Relaxed structures from a DFT study of an O vacancy in a stack of monoclinic HfO2(010) between TiN(001) electrodes with 7.5 more O per nm²

They can include metastable forms and reference structures, such as a clean host or a free molecule. Learned potentials proposed many of the starting structures, and made any amorphous part.

A periodic cell (Hf56N60O127Ti60), relaxed in HSE06:
303
Lattice="10.59 0 0 3.6134 10.0883 0 0.1705 -0.6816 30.7804" pbc="T T T"
Ti 1.63 4.256 0.053
Ti 3.911 5.942 0.084
Ti 12.738 8.456 0.073
Ti 3.287 1.738 0.191
N 10.096 4.869 0.24
N 5.979 5.504 0.249
N 8.291 7.261 0.181
N 1.224 2.15 0.344
N 3.59 3.848 0.318
N 12.434 6.381 0.284
N 10.723 8.859 0.285
N 9.608 0.354 0.36
N 5.304 1.421 0.378
N 7.547 3.11 0.361
N 4.279 7.981 0.37
N 6.557 9.698 0.378
Ti 10.002 4.734 2.104
Ti 8.333 7.238 2.103
N 7.398 0.913 2.24
Ti 9.462 0.491 2.27
Ti 5.35 1.306 2.329
Ti 1.168 2.198 2.334
Ti 7.673 2.99 2.285
N 12.093 4.28 2.276
N 8.026 5.154 2.312
Ti 5.99 5.576 2.328
N 3.91 5.941 2.305
Ti 12.421 6.349 2.348
N 12.755 8.463 2.34
Ti 10.679 8.927 2.288
N 0.93 0.047 2.391
N 3.268 1.752 2.365
N 9.75 2.607 2.399
N 5.633 3.445 2.396
Ti 3.661 3.863 2.408
N 10.354 6.788 2.41
N 6.307 7.61 2.393
Ti 4.23 8.025 2.389
N 8.637 9.304 2.387
Ti 6.6 9.657 2.352
Ti 12.059 4.277 4.424
Ti 0.896 0.086 4.481
N 9.442 0.484 4.459
Ti 7.392 0.909 4.471
N 5.34 1.329 4.482
Ti 3.298 1.72 4.46
N 1.213 2.166 4.457
Ti 9.718 2.637 4.451
N 7.705 3.034 4.48
Ti 5.683 3.433 4.488
N 3.576 3.849 4.464
N 10.062 4.695 4.453
Ti 8.045 5.106 4.483
N 5.982 5.518 4.47
Ti 3.903 5.954 4.469
N 12.413 6.384 4.471
Ti 10.351 6.792 4.457
N 8.333 7.208 4.489
Ti 6.338 7.633 4.515
N 4.23 8.054 4.477
Ti 12.713 8.463 4.452
N 10.691 8.868 4.46
Ti 8.675 9.27 4.49
N 6.593 9.735 4.484
N 3.261 1.769 6.548
N 12.089 4.291 6.547
N 8.042 5.114 6.53
Ti 4.147 8.037 6.534
N 12.763 8.457 6.543
N 8.647 9.295 6.541
N 0.924 0.063 6.577
Ti 9.435 0.506 6.608
Ti 1.205 2.248 6.59
N 9.759 2.598 6.553
Ti 7.716 2.977 6.65
N 5.641 3.439 6.601
Ti 3.577 3.877 6.551
Ti 5.975 5.553 6.596
N 3.896 5.961 6.633
Ti 12.407 6.325 6.61
N 10.37 6.748 6.629
Ti 6.635 9.706 6.606
N 7.384 0.9 6.702
Ti 5.319 1.323 6.674
N 6.302 7.621 6.665
Ti 10.722 8.913 6.658
Ti 10.064 4.664 6.839
Ti 8.393 7.168 6.835
N 9.479 0.393 8.564
N 5.167 1.466 8.581
N 1.248 2.207 8.563
N 3.526 3.923 8.57
N 4.215 8.054 8.625
N 10.85 8.793 8.575
N 6.583 9.75 8.598
Ti 0.904 0.072 8.749
N 7.674 3.04 8.657
N 5.962 5.521 8.654
N 12.418 6.394 8.691
N 8.301 7.027 8.699
N 10.107 4.641 8.762
Ti 5.659 3.446 8.869
Ti 3.895 5.963 8.863
Ti 6.177 7.649 8.888
Ti 7.505 0.788 8.984
Ti 3.133 1.997 9.133
Ti 12.848 8.382 9.212
Ti 10.439 6.917 9.262
Ti 12.128 4.199 9.449
Ti 9.658 2.646 9.511
Ti 7.989 5.142 9.566
Ti 8.279 9.866 9.7
O 6.424 0.313 10.42
O 1.046 0.373 10.483
O 8.617 1.317 10.573
O 2.696 3.055 10.644
O 5.55 3.333 10.634
O 3.728 0.87 10.759
O 10.874 3.107 10.783
O 3.908 5.881 10.797
O 9.323 6.189 10.824
O 11.304 7.819 10.803
O 6.04 7.939 10.792
O 8.611 3.746 10.959
O 11.954 5.301 10.987
O 6.906 5.538 11.043
O 13.637 8.413 10.982
O 8.521 8.619 11.082
Hf 4.797 9.121 11.907
Hf 10.246 4.738 11.958
Hf 5.149 4.79 11.954
Hf 10.248 9.158 12.018
Hf 12.853 6.825 12.106
Hf 7.574 7.081 12.178
Hf 2.978 1.971 12.359
Hf 8.312 2.115 12.374
O 1.467 0.785 13.019
O 6.789 0.869 12.984
O 4.437 3.274 13.246
O 11.354 5.902 13.284
O 6.085 5.989 13.283
O 9.743 3.297 13.407
O 3.472 5.69 13.421
O 8.74 5.742 13.447
O 3.666 8.226 13.427
O 6.344 8.438 13.379
O 11.654 8.368 13.385
O 1.843 3.231 13.523
O 7.088 3.332 13.489
O 9.015 8.278 13.473
O 9.383 0.836 13.614
O 4.105 0.829 13.673
Hf 11.024 1.936 14.419
Hf 5.711 1.966 14.4
Hf 4.918 7.011 14.539
Hf 10.233 6.977 14.54
Hf 3.074 4.208 14.876
Hf 8.367 4.226 14.904
Hf 7.593 9.277 14.884
Hf 12.886 9.263 14.857
O 0.384 0.225 15.563
O 5.697 0.249 15.563
O 4.727 5.307 15.654
O 10.008 5.311 15.688
O 4.301 2.839 15.94
O 1.649 2.835 15.997
O 9.596 2.837 15.984
O 6.948 2.851 15.976
O 3.489 7.887 16.032
O 6.15 7.913 15.953
O 8.788 7.894 16.045
O 11.453 7.91 15.953
O 8.328 0.254 16.332
O 7.393 5.346 16.281
O 12.693 5.333 16.259
O 3.031 0.253 16.35
Hf 5.74 4.231 17.047
Hf 11.035 4.216 17.057
Hf 4.921 9.285 17.061
Hf 10.222 9.289 17.05
Hf 3.045 1.966 17.476
Hf 8.342 1.96 17.479
Hf 7.518 7.012 17.502
Hf 12.808 7.002 17.495
O 1.336 0.908 18.169
O 6.629 0.908 18.172
O 5.818 5.939 18.201
O 11.121 5.934 18.203
O 4.478 3.337 18.504
O 9.772 3.337 18.522
O 3.658 8.386 18.549
O 1.833 3.35 18.614
O 7.127 3.348 18.62
O 6.305 8.393 18.597
O 8.955 8.396 18.552
O 11.601 8.389 18.599
O 3.171 5.931 18.933
O 8.468 5.935 18.935
O 3.979 0.909 18.967
O 9.274 0.899 18.961
Hf 4.873 7.004 19.648
Hf 10.171 7.007 19.648
Hf 5.696 1.962 19.652
Hf 10.987 1.956 19.651
Hf 3.107 4.223 20.081
Hf 8.404 4.225 20.087
Hf 7.58 9.271 20.079
Hf 12.869 9.272 20.091
O 0.386 0.232 20.765
O 5.676 0.245 20.773
O 4.81 5.294 20.797
O 10.105 5.297 20.797
O 1.676 2.833 21.131
O 6.146 7.875 21.116
O 11.441 7.873 21.127
O 4.32 2.84 21.181
O 6.97 2.844 21.16
O 9.62 2.839 21.174
O 3.501 7.89 21.227
O 8.8 7.896 21.207
O 7.448 5.302 21.52
O 12.749 5.289 21.524
O 3.025 0.23 21.556
O 8.312 0.233 21.554
Hf 5.769 4.229 22.238
Hf 11.054 4.214 22.224
Hf 4.933 9.259 22.254
Hf 10.232 9.276 22.252
Hf 3.065 1.934 22.668
Hf 8.349 1.957 22.696
Hf 7.543 7.01 22.677
Hf 12.828 6.995 22.685
O 1.335 0.885 23.378
O 6.627 0.917 23.392
O 5.906 5.869 23.497
O 11.185 5.873 23.454
O 4.543 3.335 23.703
O 9.754 3.337 23.678
O 6.328 8.383 23.73
O 8.975 8.385 23.746
O 1.839 3.312 23.771
O 3.679 8.383 23.79
O 11.62 8.377 23.757
O 8.561 5.901 24.035
O 3.27 5.909 24.06
O 3.979 0.902 24.155
O 9.262 0.886 24.164
Hf 10.972 1.947 24.844
Hf 10.199 6.985 24.827
Hf 5.696 1.956 24.87
Hf 4.911 7.016 24.852
Hf 3.069 4.216 25.189
Hf 8.306 4.217 25.166
Hf 7.548 9.289 25.31
Hf 12.858 9.258 25.328
O 5.574 0.293 26.12
O 10.85 0.313 26.056
O 9.553 2.954 26.244
O 11.485 7.885 26.242
O 6.139 7.995 26.206
O 1.635 2.786 26.345
O 6.936 2.865 26.283
O 4.315 3.007 26.306
O 4.5 5.543 26.309
O 9.827 5.481 26.28
O 8.827 7.922 26.319
O 12.484 5.235 26.432
O 7.209 5.316 26.438
O 3.545 7.954 26.48
O 8.165 0.266 26.738
O 2.898 0.354 26.703
Hf 10.261 9.102 27.353
Hf 5.003 9.256 27.368
Hf 10.992 4.147 27.539
Hf 5.705 4.415 27.628
Hf 8.325 2.067 27.695
Hf 3.181 2.105 27.816
Hf 2.825 6.437 27.767
Hf 8.322 6.478 27.76
O 10.05 2.601 28.629
O 4.932 2.812 28.744
O 11.663 5.686 28.675
O 6.616 5.924 28.74
O 9.957 7.474 28.766
O 1.938 3.285 28.932
O 7.267 3.402 28.899
O 9.246 5.032 28.899
O 4.072 5.345 28.921
O 7.697 8.114 28.94
O 0.635 0.265 28.967
O 13.017 7.892 29.089
O 5.282 8.171 29.081
O 6.343 -0.185 29.153
O 3.319 0.762 29.237
O 8.533 0.826 29.294
Ti 10.286 1.362 30.023
Ti 10.579 6.078 30.157
Ti 8.914 8.573 30.212
Ti 6.44 7.034 30.276
Ti 5.713 2.835 30.513
Ti 8.124 4.303 30.453
Ti 4.838 9.23 30.592
Ti 7.456 0.347 30.733
